Relaxed structures from a DFT study of the gas-phase abstraction Rh(EtCp)(chd) + H → Rh(cyclo[C(CHCH3)CHCHCHCH])(chd) + H2; chd: 1,3-cyclohexadiene

They can include metastable forms and fragments. Learned potentials proposed many of the starting structures.

A free molecule (13 C, 17 H and 1 Rh atoms, singlet), relaxed in ωB97X-D3(BJ):
31
pbc="F F F"
Rh 0.652 0.707 -0.25
C -1.53 -1.55 1.931
H -1.876 -2.562 2.192
H -2.132 -0.834 2.511
H -1.737 -1.375 0.864
C -0.039 -1.389 2.221
H 0.531 -2.175 1.7
H 0.145 -1.54 3.3
C 0.52 -0.049 1.822
C 1.902 0.228 1.51
H 2.701 -0.515 1.499
C 2.055 1.628 1.295
H 2.984 2.143 1.051
C 0.768 2.221 1.392
H 0.534 3.278 1.269
C -0.175 1.189 1.737
H -1.241 1.337 1.907
C 1.311 0.209 -2.163
H 2.372 0.253 -2.421
C 0.47 1.366 -2.226
H 0.858 2.342 -2.528
C -0.838 1.163 -1.676
H -1.432 2.069 -1.507
C -1.645 -0.083 -2.007
H -2.144 0.041 -2.985
H -2.45 -0.185 -1.261
C -0.737 -1.323 -1.995
H -1.123 -2.083 -1.298
H -0.708 -1.805 -2.989
C 0.672 -0.934 -1.575
H 1.33 -1.773 -1.319

A free molecule (13 C, 16 H and 1 Rh atoms, doublet), relaxed in ωB97X-D3(BJ):
30
pbc="F F F"
Rh -0.017 -0.271 -0.178
C 1.513 2.27 2.827
H 2.233 3.076 3.028
H 1.158 1.885 3.8
H 0.633 2.723 2.331
C 2.114 1.187 1.989
H 3.116 1.317 1.57
C 1.402 0.003 1.654
C 1.844 -1.051 0.774
H 2.817 -1.091 0.284
C 0.847 -2.08 0.741
H 0.922 -3.028 0.209
C -0.255 -1.645 1.528
H -1.174 -2.201 1.708
C 0.061 -0.346 2.05
H -0.578 0.241 2.708
C 0.119 0.898 -1.905
H 0.986 1.544 -2.069
C -0.994 1.322 -1.11
H -1.018 2.308 -0.638
C -1.946 0.287 -0.841
H -2.695 0.511 -0.073
C -2.408 -0.652 -1.944
H -3.171 -0.147 -2.565
H -2.909 -1.518 -1.483
C -1.211 -1.11 -2.795
H -1.353 -0.846 -3.859
H -1.109 -2.205 -2.759
C 0.075 -0.484 -2.28
H 0.998 -0.897 -2.702

The reactants' complex (13 C, 18 H and 1 Rh atoms, doublet), relaxed in ωB97X-D3(BJ):
32
pbc="F F F"
Rh -0.271 -0.638 0.231
C 1.966 1.954 1.598
H 1.168 2.558 2.059
H 1.74 1.86 0.524
H 2.91 2.511 1.712
C 2.066 0.572 2.24
H 2.888 0.005 1.775
H 2.328 0.675 3.309
C 0.808 -0.247 2.134
C 0.743 -1.668 1.88
H 1.603 -2.319 1.728
C -0.62 -2.083 1.976
H -0.993 -3.098 1.84
C -1.407 -0.927 2.221
H -2.492 -0.904 2.329
C -0.529 0.196 2.344
H -0.836 1.222 2.546
C -1.854 0.06 -0.984
H -2.709 0.284 -0.34
C -2.021 -0.979 -2.018
H -2.865 -1.669 -1.921
C -1.155 -1.111 -3.04
H -1.295 -1.922 -3.763
C 0.053 -0.224 -3.204
H 0.937 -0.785 -2.853
H 0.227 -0.019 -4.274
C -0.063 1.095 -2.43
H 0.935 1.539 -2.293
H -0.647 1.817 -3.032
C -0.778 0.965 -1.098
H -0.829 1.891 -0.514
H 0.992 -0.61 -0.682
